Relaxed structures: F-43m GaSb(100) on P21/c XeF3(010)

2 cells of GaSb(100) on 1 of XeF3(010), with [001] along [001]; the film is strained by +3.9% and −0.7% in the plane and −1.3% along its normal. The learned potential PET-MAD placed the film on the substrate, for up to three pairs of terminations. DFT then relaxed up to 6 Å on each side of the interface, with the rest of the substrate held and the rest of the film rigid, and the same atoms of each slab alone.

The interface (30 F, 16 Ga, 16 Sb and 10 Xe atoms), relaxed in r2SCAN+rVV10:
72
Lattice="6.1567 0 0 -0.2567 6.255 0 0 0 56" pbc="T T F"
F 1.812 2.01 7.591
F 4.335 0.047 8.218
F -0.013 4.451 8.155
Xe 2.843 3.123 8.924
Xe 5.891 6.223 8.994
F 1.828 0.003 9.758
F 5.83 1.748 9.787
F 3.875 4.239 10.263
F 0.787 4.193 11.241
F 2.812 1.787 11.899
F 4.667 6.24 11.967
Xe 6.004 3.106 12.669
Xe 2.805 6.234 12.651
F 0.95 6.224 13.338
F 3.051 4.428 13.411
F 5.069 2.015 14.098
F 1.991 2.015 14.926
F -0.027 4.428 15.612
F 4.029 6.224 15.686
Xe 0 0 16.315
Xe 2.95 3.128 16.315
F 1.872 0.031 16.944
F 5.927 1.828 17.018
F 3.909 4.24 17.705
F 0.831 4.24 18.532
F 2.849 1.828 19.219
F 4.95 0.031 19.292
Xe 5.925 3.187 19.883
Xe 2.809 6.253 19.891
F 1.174 0.1 20.382
F 2.953 4.447 20.63
F 4.846 2.141 21.216
F 0.32 4.757 22.591
F 1.721 1.032 22.942
Xe 6.088 0.264 23.19
F 3.995 5.834 23.29
F 5.448 1.957 23.936
Xe 2.499 3.532 25.16
F 1.681 0.442 25.703
F 5.47 4.726 25.769
Ga 0.162 5.966 26.741
Sb 4.875 1.44 27.649
Sb 1.78 4.405 28.186
Ga 0.562 2.348 29.272
Ga 3.753 5.808 29.256
Sb 5.302 4.202 30.739
Sb 2.298 1.008 30.783
Ga 3.792 2.607 32.307
Ga 0.585 5.735 32.307
Sb 5.396 1.045 33.781
Sb 2.189 4.172 33.781
Ga 0.713 2.607 35.321
Ga 3.663 5.735 35.321
Sb 2.318 1.045 36.796
Sb 5.268 4.172 36.796
Ga 3.792 2.607 38.336
Ga 0.585 5.735 38.336
Sb 5.396 1.045 39.81
Sb 2.189 4.172 39.81
Ga 0.713 2.607 41.35
Ga 3.663 5.735 41.35
Sb 2.318 1.045 42.825
Sb 5.268 4.172 42.825
Ga 3.792 2.607 44.365
Ga 0.585 5.735 44.365
Sb 5.389 1.052 45.827
Sb 2.198 4.167 45.827
Ga 0.715 2.608 47.412
Ga 3.665 5.737 47.415
Sb 2.088 0.81 48.969
Sb 5.51 4.42 48.97
Ga 3.8 2.614 49.089

The slab of P21/c XeF3(010) alone (30 F and 10 Xe atoms), relaxed in r2SCAN+rVV10:
40
Lattice="6.1567 0 0 -0.2567 6.255 0 0 0 30.72" pbc="T T F"
F 1.812 2.01 6.645
F -0.013 4.451 7.209
F 4.335 0.047 7.272
Xe 2.843 3.123 7.978
Xe 5.891 6.223 8.048
F 1.828 0.003 8.812
F 5.83 1.748 8.841
F 3.875 4.239 9.317
F 0.787 4.193 10.296
F 2.812 1.787 10.953
F 4.667 6.24 11.022
Xe 6.004 3.106 11.723
Xe 2.805 6.234 11.705
F 0.95 6.224 12.392
F 3.051 4.428 12.466
F 5.069 2.015 13.152
F 1.991 2.015 13.98
F -0.027 4.428 14.666
F 4.029 6.224 14.74
Xe 0 0 15.369
Xe 2.95 3.128 15.369
F 1.872 0.031 15.999
F 5.927 1.828 16.072
F 3.909 4.24 16.759
F 0.831 4.24 17.586
F 4.95 0.031 18.346
F 2.849 1.828 18.273
Xe 3.094 0.018 19
Xe -0.108 3.146 18.994
F 1.24 0.003 19.65
F 3.069 4.469 19.736
F 5.104 2.051 20.394
F 1.987 2.019 21.375
F 0.007 4.479 21.934
F 4.06 6.254 21.972
Xe 0.002 0.025 22.673
Xe 3.025 3.124 22.71
F 5.941 1.813 23.447
F 1.568 6.202 23.38
F 4.056 4.217 24.031

The strained slab of F-43m GaSb(100) alone (16 Ga and 16 Sb atoms), relaxed in r2SCAN+rVV10:
32
Lattice="6.1567 0 0 -0.2567 6.255 0 0 0 34.56" pbc="T T F"
Ga 5.355 5.294 6.5
Sb 3.809 0.793 6.565
Sb 1.004 3.541 6.565
Ga 5.485 2.167 8.211
Ga 2.278 5.295 8.213
Sb 0.932 0.605 9.714
Sb 3.882 3.729 9.714
Ga 2.409 2.165 11.247
Ga 5.359 5.293 11.247
Sb 4.013 0.603 12.722
Sb 0.806 3.73 12.722
Ga 5.487 2.165 14.262
Ga 2.28 5.293 14.262
Sb 0.934 0.603 15.736
Sb 3.884 3.73 15.736
Ga 2.409 2.165 17.276
Ga 5.359 5.293 17.276
Sb 4.013 0.603 18.751
Sb 0.806 3.73 18.751
Ga 5.487 2.165 20.291
Ga 2.28 5.293 20.291
Sb 0.934 0.603 21.765
Sb 3.884 3.73 21.765
Ga 2.409 2.165 23.306
Ga 5.359 5.293 23.306
Sb 4.006 0.611 24.767
Sb 0.815 3.725 24.767
Ga 5.488 2.166 26.353
Ga 2.282 5.295 26.355
Sb 0.705 0.368 27.91
Sb 4.126 3.978 27.911
Ga 2.417 2.173 28.03
